Relaxed structures: P-31c Ti6O(0001) on P63/mmc MoS2(0001)

3 cells of Ti6O(0001) on 7 of MoS2(0001), with [10-10] along [5-4-10]; the film is strained by −4.9% and −4.9% in the plane and +2.6% along its normal. The learned potential PET-MAD placed the film on the substrate, for up to three pairs of terminations. DFT then relaxed up to 6 Å on each side of the interface, with the rest of the substrate held and the rest of the film rigid, and the same atoms of each slab alone.

The strained slab of P-31c Ti6O(0001) alone (9 O and 54 Ti atoms), relaxed in r2SCAN+rVV10:
63
Lattice="-1.5874 8.2483 0 -6.3495 -5.4989 0 0 0 26.88" pbc="T T F"
Ti -5.206 1.216 6.78
Ti -0.445 2.133 6.783
Ti -3.619 5.799 6.785
Ti -4.742 -1.554 7.174
Ti -2.546 0.292 7.181
Ti -3.155 3.029 7.174
Ti -5.722 3.957 7.181
Ti -0.959 4.874 7.181
Ti -1.566 7.612 7.174
Ti -5.803 -4.553 9.307
Ti -3.599 -2.731 9.328
Ti -4.215 0.03 9.306
Ti -6.774 0.936 9.328
Ti -2.011 1.852 9.328
Ti -2.627 4.612 9.307
Ti -6.332 -1.888 9.356
Ti -1.57 -0.972 9.356
Ti -4.745 2.694 9.356
O -3.173 -1.184 10.619
O -6.348 2.482 10.62
O -1.586 3.399 10.62
Ti -4.744 -1.5 11.896
Ti -2.636 0.328 11.9
Ti -5.288 1.243 11.893
Ti -0.526 2.159 11.893
Ti -3.157 3.082 11.896
Ti -5.811 3.994 11.9
Ti -1.049 4.911 11.9
Ti -3.701 5.825 11.893
Ti -1.569 7.665 11.896
Ti -5.794 -4.55 14.2
Ti -3.687 -2.721 14.199
Ti -6.323 -1.809 14.198
Ti -1.561 -0.892 14.198
Ti -4.206 0.032 14.2
Ti -6.861 0.945 14.199
Ti -2.099 1.861 14.199
Ti -4.736 2.773 14.198
Ti -2.619 4.615 14.2
O -5.268 -3.027 15.457
O -3.681 1.556 15.457
O -2.093 6.138 15.457
Ti -4.729 -1.506 16.704
Ti -2.619 0.338 16.704
Ti -5.26 1.249 16.707
Ti -0.498 2.166 16.707
Ti -3.142 3.076 16.704
Ti -5.793 4.004 16.704
Ti -1.031 4.921 16.704
Ti -3.672 5.832 16.707
Ti -1.555 7.659 16.704
Ti -5.785 -4.574 18.989
Ti -3.671 -2.711 18.997
Ti -6.337 -1.812 18.982
Ti -1.575 -0.896 18.982
Ti -4.197 0.008 18.989
Ti -6.846 0.955 18.997
Ti -2.084 1.871 18.997
Ti -4.75 2.77 18.982
Ti -2.61 4.591 18.989
O -3.141 -1.198 20.046
O -6.316 2.468 20.046
O -1.554 3.385 20.046
